Relaxed structures from a DFT study of RuAl (Pm-3m); under a constant hydrostatic tension of 2 GPa, in tension along [100]

They can include metastable forms, forms that only their symmetry keeps from distorting, and reference structures, such as a clean host or a free molecule. Many lattices were held, and may come from another functional.

The crystal (RuAl), relaxed in r2SCAN with its tensile strain held at 1% and its other strains free, under a hydrostatic tension of 2 GPa:
{"group": "P4/mmm", "cell": {"a": 2.981, "c": 3.02}, "sites": [["Al", "1d", 0.5, 0.5, 0.5], ["Ru", "1a", 0, 0, 0]]}

The crystal (RuAl), relaxed in r2SCAN with its tensile strain held at 2.5% and its other strains free, under a hydrostatic tension of 2 GPa:
{"group": "P4/mmm", "cell": {"a": 2.967, "c": 3.065}, "sites": [["Al", "1d", 0.5, 0.5, 0.5], ["Ru", "1a", 0, 0, 0]]}

The crystal (RuAl), relaxed in r2SCAN with its tensile strain held at 5% and its other strains free, under a hydrostatic tension of 2 GPa:
{"group": "P4/mmm", "cell": {"a": 2.946, "c": 3.14}, "sites": [["Al", "1d", 0.5, 0.5, 0.5], ["Ru", "1a", 0, 0, 0]]}

The crystal (RuAl), relaxed in r2SCAN with its tensile strain held at 7.5% and its other strains free, under a hydrostatic tension of 2 GPa:
{"group": "P4/mmm", "cell": {"a": 2.926, "c": 3.214}, "sites": [["Al", "1d", 0.5, 0.5, 0.5], ["Ru", "1a", 0, 0, 0]]}

The crystal (RuAl), relaxed in r2SCAN with its tensile strain held at 10% and its other strains free, under a hydrostatic tension of 2 GPa:
{"group": "P4/mmm", "cell": {"a": 2.908, "c": 3.289}, "sites": [["Al", "1d", 0.5, 0.5, 0.5], ["Ru", "1a", 0, 0, 0]]}

The crystal (RuAl), relaxed in r2SCAN with its tensile strain held at 12.5% and its other strains free, under a hydrostatic tension of 2 GPa:
{"group": "P4/mmm", "cell": {"a": 2.89, "c": 3.364}, "sites": [["Al", "1d", 0.5, 0.5, 0.5], ["Ru", "1a", 0, 0, 0]]}

The crystal (RuAl), relaxed in r2SCAN with its tensile strain held at 15% and its other strains free, under a hydrostatic tension of 2 GPa:
{"group": "P4/mmm", "cell": {"a": 2.872, "c": 3.439}, "sites": [["Al", "1d", 0.5, 0.5, 0.5], ["Ru", "1a", 0, 0, 0]]}

The crystal (RuAl), relaxed in r2SCAN with its tensile strain held at 17.5% and its other strains free, under a hydrostatic tension of 2 GPa:
{"group": "P4/mmm", "cell": {"a": 2.85, "c": 3.513}, "sites": [["Al", "1d", 0.5, 0.5, 0.5], ["Ru", "1a", 0, 0, 0]]}

The crystal (RuAl), relaxed in r2SCAN with its tensile strain held at 20% and its other strains free, under a hydrostatic tension of 2 GPa:
{"group": "P4/mmm", "cell": {"a": 2.819, "c": 3.588}, "sites": [["Al", "1d", 0.5, 0.5, 0.5], ["Ru", "1a", 0, 0, 0]]}

The crystal (RuAl), relaxed in r2SCAN with its tensile strain held at 18.75% and its other strains free, under a hydrostatic tension of 2 GPa:
{"group": "P4/mmm", "cell": {"a": 2.835, "c": 3.551}, "sites": [["Al", "1d", 0.5, 0.5, 0.5], ["Ru", "1a", 0, 0, 0]]}

The crystal (RuAl), relaxed in r2SCAN with its tensile strain held at 18.12% and its other strains free, under a hydrostatic tension of 2 GPa:
{"group": "P4/mmm", "cell": {"a": 2.843, "c": 3.532}, "sites": [["Al", "1d", 0.5, 0.5, 0.5], ["Ru", "1a", 0, 0, 0]]}

The crystal (RuAl), relaxed in r2SCAN with its tensile strain held at 16.44% and its other strains free, under a hydrostatic tension of 2 GPa:
{"group": "P4/mmm", "cell": {"a": 2.861, "c": 3.482}, "sites": [["Al", "1d", 0.5, 0.5, 0.5], ["Ru", "1a", 0, 0, 0]]}

The crystal (RuAl), relaxed in PBEsol with its tensile strain held at 1% and its other strains free, under a hydrostatic tension of 2 GPa:
{"group": "P4/mmm", "cell": {"a": 2.977, "c": 3.016}, "sites": [["Al", "1d", 0.5, 0.5, 0.5], ["Ru", "1a", 0, 0, 0]]}

The crystal (RuAl), relaxed in PBEsol with its tensile strain held at 2.5% and its other strains free, under a hydrostatic tension of 2 GPa:
{"group": "P4/mmm", "cell": {"a": 2.963, "c": 3.061}, "sites": [["Al", "1d", 0.5, 0.5, 0.5], ["Ru", "1a", 0, 0, 0]]}

The crystal (RuAl), relaxed in PBEsol with its tensile strain held at 5% and its other strains free, under a hydrostatic tension of 2 GPa:
{"group": "P4/mmm", "cell": {"a": 2.941, "c": 3.136}, "sites": [["Al", "1d", 0.5, 0.5, 0.5], ["Ru", "1a", 0, 0, 0]]}

The crystal (RuAl), relaxed in PBEsol with its tensile strain held at 7.5% and its other strains free, under a hydrostatic tension of 2 GPa:
{"group": "P4/mmm", "cell": {"a": 2.921, "c": 3.21}, "sites": [["Al", "1d", 0.5, 0.5, 0.5], ["Ru", "1a", 0, 0, 0]]}

The crystal (RuAl), relaxed in PBEsol with its tensile strain held at 10% and its other strains free, under a hydrostatic tension of 2 GPa:
{"group": "P4/mmm", "cell": {"a": 2.901, "c": 3.285}, "sites": [["Al", "1d", 0.5, 0.5, 0.5], ["Ru", "1a", 0, 0, 0]]}

The crystal (RuAl), relaxed in PBEsol with its tensile strain held at 12.5% and its other strains free, under a hydrostatic tension of 2 GPa:
{"group": "P4/mmm", "cell": {"a": 2.882, "c": 3.36}, "sites": [["Al", "1d", 0.5, 0.5, 0.5], ["Ru", "1a", 0, 0, 0]]}

The crystal (RuAl), relaxed in PBEsol with its tensile strain held at 17.5% and its other strains free, under a hydrostatic tension of 2 GPa:
{"group": "P4/mmm", "cell": {"a": 2.836, "c": 3.509}, "sites": [["Al", "1d", 0.5, 0.5, 0.5], ["Ru", "1a", 0, 0, 0]]}

The crystal (RuAl), relaxed in PBEsol with its tensile strain held at 16.25% and its other strains free, under a hydrostatic tension of 2 GPa:
{"group": "P4/mmm", "cell": {"a": 2.85, "c": 3.472}, "sites": [["Al", "1d", 0.5, 0.5, 0.5], ["Ru", "1a", 0, 0, 0]]}

The crystal (RuAl), relaxed in PBEsol with its tensile strain held at 15% and its other strains free, under a hydrostatic tension of 2 GPa:
{"group": "P4/mmm", "cell": {"a": 2.862, "c": 3.434}, "sites": [["Al", "1d", 0.5, 0.5, 0.5], ["Ru", "1a", 0, 0, 0]]}

The crystal (RuAl), relaxed in RPBE with its tensile strain held at 1% and its other strains free, under a hydrostatic tension of 2 GPa:
{"group": "P4/mmm", "cell": {"a": 3.021, "c": 3.061}, "sites": [["Al", "1d", 0.5, 0.5, 0.5], ["Ru", "1a", 0, 0, 0]]}

The crystal (RuAl), relaxed in RPBE with its tensile strain held at 2.5% and its other strains free, under a hydrostatic tension of 2 GPa:
{"group": "P4/mmm", "cell": {"a": 3.008, "c": 3.107}, "sites": [["Al", "1d", 0.5, 0.5, 0.5], ["Ru", "1a", 0, 0, 0]]}

The crystal (RuAl), relaxed in RPBE with its tensile strain held at 5% and its other strains free, under a hydrostatic tension of 2 GPa:
{"group": "P4/mmm", "cell": {"a": 2.986, "c": 3.183}, "sites": [["Al", "1d", 0.5, 0.5, 0.5], ["Ru", "1a", 0, 0, 0]]}

The crystal (RuAl), relaxed in RPBE with its tensile strain held at 7.5% and its other strains free, under a hydrostatic tension of 2 GPa:
{"group": "P4/mmm", "cell": {"a": 2.966, "c": 3.258}, "sites": [["Al", "1d", 0.5, 0.5, 0.5], ["Ru", "1a", 0, 0, 0]]}

The crystal (RuAl), relaxed in RPBE with its tensile strain held at 10% and its other strains free, under a hydrostatic tension of 2 GPa:
{"group": "P4/mmm", "cell": {"a": 2.946, "c": 3.334}, "sites": [["Al", "1d", 0.5, 0.5, 0.5], ["Ru", "1a", 0, 0, 0]]}

The crystal (RuAl), relaxed in RPBE with its tensile strain held at 12.5% and its other strains free, under a hydrostatic tension of 2 GPa:
{"group": "P4/mmm", "cell": {"a": 2.927, "c": 3.41}, "sites": [["Al", "1d", 0.5, 0.5, 0.5], ["Ru", "1a", 0, 0, 0]]}

The crystal (RuAl), relaxed in RPBE with its tensile strain held at 17.5% and its other strains free, under a hydrostatic tension of 2 GPa:
{"group": "P4/mmm", "cell": {"a": 2.882, "c": 3.561}, "sites": [["Al", "1d", 0.5, 0.5, 0.5], ["Ru", "1a", 0, 0, 0]]}

The crystal (RuAl), relaxed in RPBE with its tensile strain held at 16.25% and its other strains free, under a hydrostatic tension of 2 GPa:
{"group": "P4/mmm", "cell": {"a": 2.896, "c": 3.524}, "sites": [["Al", "1d", 0.5, 0.5, 0.5], ["Ru", "1a", 0, 0, 0]]}

The crystal (RuAl), relaxed in RPBE with its tensile strain held at 15% and its other strains free, under a hydrostatic tension of 2 GPa:
{"group": "P4/mmm", "cell": {"a": 2.908, "c": 3.486}, "sites": [["Al", "1d", 0.5, 0.5, 0.5], ["Ru", "1a", 0, 0, 0]]}
